Relaxed structures: Fm-3m Na2Te(110) on P4mm BaTiO3(210)

3 cells of Na2Te(110) on 3 of BaTiO3(210), with [1-1-2] along [1-20]; the film is strained by +0.5% and −3.2% in the plane and +1.0% along its normal. The learned potential PET-MAD placed the film on the substrate, for up to three pairs of terminations. DFT then relaxed up to 6 Å on each side of the interface, with the rest of the substrate held and the rest of the film rigid, and the same atoms of each slab alone.

The interface (33 Ba, 48 Na, 99 O, 24 Te and 33 Ti atoms), relaxed in r2SCAN+rVV10:
237
Lattice="0 8.891 0 -12.1137 0 0 0 0 53.76" pbc="T T F"
O -8.236 2.6 7.27
O -4.198 2.6 7.27
O -0.16 2.6 7.27
Ti -10.056 2.871 7.702
Ti -6.018 2.871 7.702
Ti -1.98 2.871 7.702
O -10.118 7.292 7.713
O -6.081 7.292 7.713
O -2.043 7.292 7.713
O -10.139 4.438 8.448
O -6.101 4.438 8.448
O -2.063 4.438 8.448
Ba -8.084 8.812 8.35
Ba -4.046 8.812 8.35
Ba -0.008 8.812 8.35
O -10.162 1.781 9.103
O -6.124 1.781 9.103
O -2.086 1.781 9.103
Ti -10.031 6.333 9.158
Ti -5.993 6.333 9.158
Ti -1.955 6.333 9.158
O -8.168 6.262 9.383
O -4.13 6.262 9.383
O -0.092 6.262 9.383
Ba -12.109 3.646 10.291
Ba -8.071 3.646 10.291
Ba -4.033 3.646 10.291
O -10.164 8.058 10.261
O -6.126 8.058 10.261
O -2.088 8.058 10.261
O -8.183 0.906 11.054
O -4.145 0.906 11.054
O -0.107 0.906 11.054
Ti -10.019 0.82 11.191
Ti -5.981 0.82 11.191
Ti -1.944 0.82 11.191
O -10.146 5.273 11.204
O -6.108 5.273 11.204
O -2.07 5.273 11.204
O -10.153 2.625 11.977
O -6.115 2.625 11.977
O -2.077 2.625 11.977
Ba -12.102 7.054 11.972
Ba -8.065 7.054 11.972
Ba -4.027 7.054 11.972
O -10.139 0 12.905
O -6.101 0 12.905
O -2.063 0 12.905
Ti -10.026 4.446 12.905
O -8.161 4.446 12.905
Ti -5.989 4.446 12.905
O -4.123 4.446 12.905
Ti -1.951 4.446 12.905
O -0.085 4.446 12.905
Ba -12.101 1.778 13.794
Ba -8.063 1.778 13.794
Ba -4.025 1.778 13.794
O -10.139 6.224 13.794
O -6.101 6.224 13.794
O -2.063 6.224 13.794
O -10.139 3.556 14.683
O -6.101 3.556 14.683
O -2.063 3.556 14.683
Ti -10.026 8.002 14.683
O -8.161 8.002 14.683
Ti -5.989 8.002 14.683
O -4.123 8.002 14.683
Ti -1.951 8.002 14.683
O -0.085 8.002 14.683
O -10.139 0.889 15.572
O -6.101 0.889 15.572
O -2.063 0.889 15.572
Ba -12.101 5.335 15.572
Ba -8.063 5.335 15.572
Ba -4.025 5.335 15.572
Ti -10.026 2.667 16.461
O -8.161 2.667 16.461
Ti -5.989 2.667 16.461
O -4.123 2.667 16.461
Ti -1.951 2.667 16.461
O -0.085 2.667 16.461
O -10.139 7.113 16.461
O -6.101 7.113 16.461
O -2.063 7.113 16.461
Ba -12.101 0 17.35
Ba -8.063 0 17.35
Ba -4.025 0 17.35
O -10.139 4.446 17.35
O -6.101 4.446 17.35
O -2.063 4.446 17.35
O -10.139 1.778 18.239
O -6.101 1.778 18.239
O -2.063 1.778 18.239
Ti -10.026 6.224 18.239
O -8.161 6.224 18.239
Ti -5.989 6.224 18.239
O -4.123 6.224 18.239
Ti -1.951 6.224 18.239
O -0.085 6.224 18.239
Ba -12.101 3.556 19.128
Ba -8.063 3.556 19.128
Ba -4.025 3.556 19.128
O -10.139 8.002 19.128
O -6.101 8.002 19.128
O -2.063 8.002 19.128
Ti -10.026 0.889 20.017
O -8.161 0.889 20.017
Ti -5.989 0.889 20.017
O -4.123 0.889 20.017
Ti -1.951 0.889 20.017
O -0.085 0.889 20.017
O -10.139 5.335 20.017
O -6.101 5.335 20.017
O -2.063 5.335 20.017
O -10.135 2.693 20.907
O -6.108 2.706 20.918
O -2.069 2.687 20.948
Ba -12.108 7.118 20.902
Ba -4.016 7.124 20.897
Ba -8.077 7.152 20.925
O -2.068 0.012 21.728
Ti -5.983 4.476 21.736
O -10.142 0.037 21.762
O -6.114 0.069 21.766
Ti -10.01 4.482 21.758
O -8.164 4.456 21.832
O -4.152 4.453 21.847
Ti -1.927 4.403 21.858
O -0.079 4.447 21.853
Ba -4.023 1.744 22.641
Ba -12.095 1.736 22.666
Ba -8.085 1.743 22.675
O -10.148 6.18 22.696
O -6.114 6.223 22.653
O -2.091 6.217 22.67
O -10.123 3.525 23.597
O -6.119 3.597 23.623
Ti -6.018 7.91 23.61
Ti -1.964 7.879 23.555
O -8.158 8.018 23.576
O -4.121 8.001 23.553
O -0.073 7.95 23.557
O -2.063 3.667 23.659
Ti -10.07 7.96 23.655
O -2.037 0.882 24.318
O -10.239 0.804 24.577
Ba -12.075 5.288 24.579
Ba -8.08 5.335 24.586
Ba -4.02 5.334 24.561
O -6.083 0.845 24.668
Ti -5.953 2.703 25.2
O -6.113 7.095 25.216
O -4.052 2.611 25.342
Ti -10.083 2.733 25.255
O -10.124 7.14 25.294
O -2.084 7.205 25.259
Ti -1.978 2.339 25.378
O -8.215 2.417 25.404
O -0.098 2.597 25.383
Ba -0.024 8.713 26.217
Ba -8.108 8.758 26.185
Ba -4.057 8.78 26.162
O -10.057 4.212 26.281
O -6.22 3.921 26.478
O -2.068 1.404 26.916
Na -8.139 3.495 27.509
Na -11.002 4.707 28.248
Na -5.088 4.542 28.272
Te -1.95 4.966 28.337
Te -10.223 1.59 28.708
Na -1.164 2.093 28.779
Te -6.05 7.56 28.834
Na -3.174 7.411 29.303
Na -8.161 0.129 30.308
Te -6.192 3.129 31.074
Na -3.122 3.398 31.086
Na -0.925 6.122 31.133
Te -10.043 6.26 31.128
Na -11.231 0.207 31.227
Na -5.057 0.343 31.231
Na -9.279 3.299 31.157
Na -7 6.02 31.225
Te -2.059 0.382 31.267
Te -10.131 1.771 33.755
Na -7.07 1.772 33.756
Na -1.079 1.769 33.754
Na -11.107 4.735 33.756
Na -5.117 4.732 33.754
Te -2.055 4.735 33.755
Na -9.155 7.696 33.754
Te -6.093 7.699 33.755
Na -3.032 7.699 33.756
Na -11.107 0.29 36.336
Na -5.117 0.287 36.334
Te -2.055 0.289 36.335
Na -9.155 3.251 36.334
Te -6.093 3.253 36.335
Na -3.032 3.254 36.336
Te -10.131 6.217 36.335
Na -7.07 6.217 36.336
Na -1.079 6.214 36.334
Te -10.131 1.771 38.915
Na -7.07 1.772 38.916
Na -1.079 1.769 38.914
Na -11.107 4.735 38.916
Na -5.117 4.732 38.914
Te -2.055 4.735 38.915
Na -9.155 7.696 38.914
Te -6.093 7.699 38.915
Na -3.032 7.699 38.916
Na -11.107 0.29 41.495
Na -5.117 0.287 41.494
Te -2.055 0.289 41.495
Na -9.155 3.251 41.494
Te -6.093 3.253 41.495
Na -3.032 3.254 41.495
Te -10.131 6.217 41.495
Na -7.07 6.217 41.495
Na -1.079 6.214 41.494
Na -1.096 1.75 44.068
Te -10.132 1.774 44.128
Na -7.053 1.79 44.067
Na -5.134 4.713 44.068
Te -2.056 4.737 44.128
Na -11.091 4.754 44.067
Na -9.172 7.677 44.068
Te -6.094 7.701 44.128
Na -3.015 7.717 44.067
Na -11.186 0.135 46.541
Na -5.038 0.437 46.543
Na -3.11 3.099 46.541
Na -9.076 3.4 46.543
Na -7.148 6.063 46.541
Na -1 6.364 46.543
Te -2.054 0.287 46.615
Te -6.091 3.251 46.615
Te -10.129 6.214 46.615

The strained slab of Fm-3m Na2Te(110) alone (48 Na and 24 Te atoms), relaxed in r2SCAN+rVV10:
72
Lattice="0 8.891 0 -12.1137 0 0 0 0 32" pbc="T T F"
Te -10.133 1.757 7.011
Te -2.057 4.72 7.011
Te -6.095 7.684 7.011
Na -7.154 1.603 7.085
Na -1.006 1.905 7.082
Na -11.191 4.567 7.085
Na -5.043 4.869 7.082
Na -3.116 7.531 7.085
Na -9.081 7.832 7.082
Te -2.059 0.278 9.498
Te -6.097 3.242 9.498
Te -10.135 6.205 9.498
Na -11.095 0.295 9.557
Na -5.136 0.255 9.557
Na -9.174 3.218 9.557
Na -3.019 3.259 9.557
Na -7.057 6.222 9.557
Na -1.098 6.182 9.557
Te -10.135 1.758 12.13
Na -7.074 1.759 12.13
Na -1.083 1.756 12.129
Na -11.112 4.722 12.13
Na -5.121 4.72 12.129
Te -2.059 4.722 12.13
Na -9.159 7.683 12.129
Te -6.097 7.685 12.13
Na -3.036 7.686 12.13
Na -11.112 0.277 14.71
Na -5.121 0.274 14.709
Te -2.059 0.276 14.71
Na -9.159 3.238 14.709
Te -6.097 3.24 14.71
Na -3.036 3.241 14.71
Te -10.135 6.204 14.71
Na -7.074 6.204 14.71
Na -1.083 6.201 14.709
Te -10.135 1.758 17.29
Na -7.074 1.759 17.29
Na -1.083 1.756 17.289
Na -11.112 4.722 17.29
Na -5.121 4.72 17.289
Te -2.059 4.722 17.29
Na -9.159 7.683 17.289
Te -6.097 7.685 17.29
Na -3.036 7.686 17.29
Na -11.112 0.277 19.87
Na -5.121 0.274 19.869
Te -2.059 0.276 19.869
Na -9.159 3.238 19.869
Te -6.097 3.24 19.869
Na -3.036 3.241 19.87
Te -10.135 6.204 19.869
Na -7.074 6.204 19.87
Na -1.083 6.201 19.869
Na -1.101 1.736 22.443
Na -7.058 1.777 22.442
Na -11.096 4.741 22.442
Na -5.138 4.7 22.443
Na -9.176 7.664 22.443
Na -3.02 7.704 22.442
Te -10.136 1.761 22.503
Te -2.061 4.724 22.503
Te -6.098 7.688 22.503
Na -11.19 0.122 24.916
Na -5.043 0.424 24.917
Na -3.115 3.086 24.916
Na -9.081 3.387 24.917
Na -7.152 6.05 24.916
Na -1.005 6.351 24.917
Te -2.058 0.274 24.989
Te -6.096 3.237 24.989
Te -10.134 6.201 24.989

The interface (33 Ba, 48 Na, 99 O, 24 Te and 33 Ti atoms), relaxed in r2SCAN+rVV10:
237
Lattice="0 8.891 0 -12.1137 0 0 0 0 53.76" pbc="T T F"
O -10.15 1.147 7.367
O -6.112 1.147 7.367
O -2.075 1.147 7.367
Ba -8.103 5.435 7.5
Ba -4.065 5.435 7.5
Ba -0.027 5.435 7.5
O -8.145 2.899 8.156
O -4.107 2.899 8.156
O -0.069 2.899 8.156
O -10.139 7.042 8.221
O -6.101 7.042 8.221
O -2.063 7.042 8.221
Ti -10.059 2.573 8.344
Ti -6.021 2.573 8.344
Ti -1.983 2.573 8.344
Ba -12.102 0.02 8.799
Ba -8.064 0.02 8.799
Ba -4.026 0.02 8.799
O -10.158 4.552 8.955
O -6.12 4.552 8.955
O -2.083 4.552 8.955
Ti -10.067 6.312 9.931
Ti -6.029 6.312 9.931
Ti -1.991 6.312 9.931
O -10.14 1.81 10.006
O -6.102 1.81 10.006
O -2.064 1.81 10.006
O -8.152 6.265 9.963
O -4.114 6.265 9.963
O -0.076 6.265 9.963
O -10.159 8.04 10.849
O -6.122 8.04 10.849
O -2.084 8.04 10.849
Ba -12.105 3.605 10.901
Ba -8.067 3.605 10.901
Ba -4.029 3.605 10.901
O -8.175 0.886 11.729
O -4.137 0.886 11.729
O -0.099 0.886 11.729
Ti -9.999 0.859 11.767
Ti -5.961 0.859 11.767
Ti -1.923 0.859 11.767
O -10.143 5.321 11.768
O -6.105 5.321 11.768
O -2.067 5.321 11.768
O -10.139 2.667 12.638
O -6.101 2.667 12.638
O -2.063 2.667 12.638
Ba -12.101 7.113 12.638
Ba -8.063 7.113 12.638
Ba -4.025 7.113 12.638
O -10.139 0 13.527
O -6.101 0 13.527
O -2.063 0 13.527
Ti -10.026 4.446 13.527
O -8.161 4.446 13.527
Ti -5.989 4.446 13.527
O -4.123 4.446 13.527
Ti -1.951 4.446 13.527
O -0.085 4.446 13.527
Ba -12.101 1.778 14.416
Ba -8.063 1.778 14.416
Ba -4.025 1.778 14.416
O -10.139 6.224 14.416
O -6.101 6.224 14.416
O -2.063 6.224 14.416
O -10.139 3.556 15.305
O -6.101 3.556 15.305
O -2.063 3.556 15.305
Ti -10.026 8.002 15.305
O -8.161 8.002 15.305
Ti -5.989 8.002 15.305
O -4.123 8.002 15.305
Ti -1.951 8.002 15.305
O -0.085 8.002 15.305
O -10.139 0.889 16.194
O -6.101 0.889 16.194
O -2.063 0.889 16.194
Ba -12.101 5.335 16.194
Ba -8.063 5.335 16.194
Ba -4.025 5.335 16.194
Ti -10.026 2.667 17.083
O -8.161 2.667 17.083
Ti -5.989 2.667 17.083
O -4.123 2.667 17.083
Ti -1.951 2.667 17.083
O -0.085 2.667 17.083
O -10.139 7.113 17.083
O -6.101 7.113 17.083
O -2.063 7.113 17.083
Ba -12.101 0 17.972
Ba -8.063 0 17.972
Ba -4.025 0 17.972
O -10.139 4.446 17.972
O -6.101 4.446 17.972
O -2.063 4.446 17.972
O -10.139 1.778 18.862
O -6.101 1.778 18.862
O -2.063 1.778 18.862
Ti -10.026 6.224 18.862
O -8.161 6.224 18.862
Ti -5.989 6.224 18.862
O -4.123 6.224 18.862
Ti -1.951 6.224 18.862
O -0.085 6.224 18.862
Ba -12.101 3.556 19.751
Ba -8.063 3.556 19.751
Ba -4.025 3.556 19.751
O -10.139 8.002 19.751
O -6.101 8.002 19.751
O -2.063 8.002 19.751
Ti -10.026 0.889 20.64
O -8.161 0.889 20.64
Ti -5.989 0.889 20.64
O -4.123 0.889 20.64
Ti -1.951 0.889 20.64
O -0.085 0.889 20.64
O -10.139 5.335 20.64
O -6.101 5.335 20.64
O -2.063 5.335 20.64
O -10.141 2.687 21.542
Ba -12.086 7.14 21.547
O -6.11 2.711 21.617
O -2.084 2.703 21.553
Ba -8.082 7.179 21.576
Ba -4.027 7.174 21.595
O -6.104 0.048 22.327
Ti -6.034 4.546 22.294
O -10.127 0.041 22.353
O -2.093 0.068 22.361
Ti -9.969 4.501 22.413
Ti -1.951 4.49 22.37
O -8.104 4.412 22.473
O -4.188 4.405 22.538
O -0.131 4.425 22.482
Ba -4.045 1.683 23.244
Ba -0.011 1.691 23.201
O -10.131 6.173 23.202
Ba -8.023 1.706 23.333
O -2.091 6.172 23.327
O -6.12 6.115 23.377
O -0.112 7.998 24.107
O -8.086 7.908 24.19
O -4.15 7.932 24.198
O -10.088 3.604 24.279
O -2.102 3.556 24.34
Ti -1.944 7.933 24.333
Ti -10.009 7.969 24.326
Ti -6.057 7.819 24.424
O -6.003 0.816 25.1
O -9.993 0.862 25.09
O -2.125 0.882 25.14
Ba -0.054 5.426 25.128
O -6.364 3.552 25.163
Ba -4.044 5.33 25.213
Ba -8.217 5.386 25.491
Ti -10.403 2.508 25.729
O -10.247 6.945 25.681
Ti -1.989 2.538 25.817
O -0.109 2.641 25.948
O -2.077 7.151 25.928
O -6.017 6.997 26.006
Ti -5.715 2.231 26.137
O -3.944 2.587 26.168
Na -3.901 8.607 26.527
O -9.466 3.146 27.051
Na -0.767 7.486 28.009
Te -1.717 4.306 28.199
Na -6.772 7.195 28.26
Na -9.133 1.272 28.438
Te -6.111 1.272 28.636
Na -10.666 4.295 28.637
Te -9.78 7.168 28.724
Na -4.27 3.46 29.3
Na -0.868 2.696 30.881
Te -5.723 5.644 30.928
Te -1.833 8.709 30.872
Na -2.605 5.808 30.965
Te -9.951 2.712 31.123
Na -8.827 5.698 31.123
Na -10.893 8.622 31.089
Na -4.83 8.624 31.055
Na -6.98 2.796 31.176
Na -8.892 1.246 33.605
Te -5.831 1.245 33.605
Na -2.769 1.243 33.603
Na -10.845 4.207 33.603
Na -4.854 4.21 33.605
Te -1.793 4.209 33.605
Te -9.868 7.173 33.605
Na -6.807 7.17 33.603
Na -0.816 7.173 33.605
Te -9.868 2.727 36.184
Na -6.807 2.725 36.183
Na -0.816 2.728 36.185
Na -8.892 5.692 36.185
Te -5.831 5.691 36.184
Na -2.769 5.689 36.183
Na -10.845 8.652 36.183
Na -4.854 8.655 36.185
Te -1.793 8.655 36.184
Na -8.892 1.246 38.765
Te -5.831 1.245 38.764
Na -2.769 1.243 38.763
Na -10.845 4.207 38.763
Na -4.854 4.21 38.765
Te -1.793 4.209 38.764
Te -9.868 7.173 38.764
Na -6.807 7.17 38.763
Na -0.816 7.173 38.765
Te -9.868 2.727 41.344
Na -6.807 2.725 41.343
Na -0.816 2.728 41.345
Na -8.892 5.692 41.345
Te -5.831 5.691 41.344
Na -2.769 5.689 41.343
Na -10.845 8.652 41.343
Na -4.854 8.655 41.345
Te -1.793 8.655 41.344
Na -2.752 1.224 43.917
Na -8.908 1.264 43.917
Na -10.828 4.188 43.917
Na -4.87 4.228 43.917
Na -6.79 7.151 43.917
Na -0.832 7.192 43.917
Te -5.83 1.248 43.977
Te -1.792 4.212 43.977
Te -9.868 7.175 43.977
Na -0.738 2.573 46.39
Na -6.885 2.875 46.392
Na -8.813 5.537 46.39
Na -2.848 5.838 46.392
Na -4.776 8.501 46.39
Na -10.923 8.802 46.392
Te -9.87 2.725 46.464
Te -5.832 5.689 46.464
Te -1.794 8.652 46.464
